Relaxed point defects in Y3Pa3Ge2Si9 (Pmma)

Each is one defect in a periodic cell, named by the atoms that it adds and removes. Nearby atoms may have rearranged, and its site needn't be the most stable one. Unless it was free, the lattice is the bulk crystal's, which may come from another functional.

One interstitial He atom (Ge8HePa12Si36Y12), relaxed in r2SCAN with the lattice free:
69
Lattice="-7.9645 0 -6.9006 -0.0038 -12.136 6.9051 -15.9444 -24.2719 13.8189" pbc="T T T"
Pa -7.968 -4.065 -3.429
Si -9.953 -6.071 -2.26
Si -5.981 -4.011 -1.181
Si -9.957 -8.103 -1.13
Y -11.963 -10.092 0.017
Y -7.956 -10.07 0.048
Pa -3.98 -6.067 0.022
Si -13.951 -12.136 1.045
Si -5.966 -8.093 1.182
Si -1.992 -4.035 1.213
Ge -9.974 -13.913 2.179
Ge -9.974 -10.358 2.179
Si -13.952 -14.171 2.303
Si -1.985 -6.08 2.314
Si -5.976 -10.093 2.384
Pa -15.927 -16.204 3.482
Pa -11.952 -16.227 3.469
Y -7.982 -12.136 3.472
Y -3.981 -12.136 3.494
Pa -3.98 -8.073 3.475
Si -17.925 -18.2 4.65
Si -13.943 -18.222 4.632
Si -9.97 -14.166 4.589
Si -1.956 -10.135 4.606
Ge -5.985 -13.881 4.785
Ge -5.985 -10.391 4.785
Si -13.953 -20.261 5.728
Si -17.94 -20.233 5.783
Si -13.944 -16.213 5.76
Si -9.972 -16.175 5.778
Si -2.083 -12.136 5.931
Y -19.941 -22.257 6.94
Y -15.954 -22.25 6.924
Pa -11.952 -18.205 6.931
Pa -7.971 -18.201 6.928
Y -7.986 -14.158 6.92
Y -3.998 -14.179 6.918
Si -21.897 -24.272 8.061
Si -13.949 -20.215 8.069
Si -9.964 -20.237 8.122
Si -9.963 -16.151 8.124
Si -5.98 -16.192 8.065
Ge -17.937 -26.033 9.097
Ge -17.937 -22.51 9.097
Si -13.956 -22.237 9.208
Si -9.957 -18.192 9.223
Si -5.98 -18.206 9.216
Si -21.916 -26.315 9.298
Y -15.902 -24.272 10.337
Pa -19.92 -28.334 10.388
Y -11.978 -24.272 10.371
Pa -11.956 -20.18 10.374
Pa -7.976 -20.207 10.381
Si -21.915 -30.321 11.541
Si -17.897 -26.272 11.519
Si -9.973 -22.241 11.494
Ge -13.877 -26.194 11.59
Ge -13.877 -22.35 11.59
He -15.255 -24.272 12.605
Si -21.916 -32.33 12.669
Si -17.933 -28.304 12.684
Si -9.988 -24.272 12.775
Pa -15.943 -30.342 13.838
Y -11.977 -26.286 13.84
Y -15.932 -26.337 13.863
Si -17.935 -32.392 15.034
Si -13.942 -28.314 14.997
Si -13.953 -30.338 16.126
Pa -15.935 -32.339 17.292
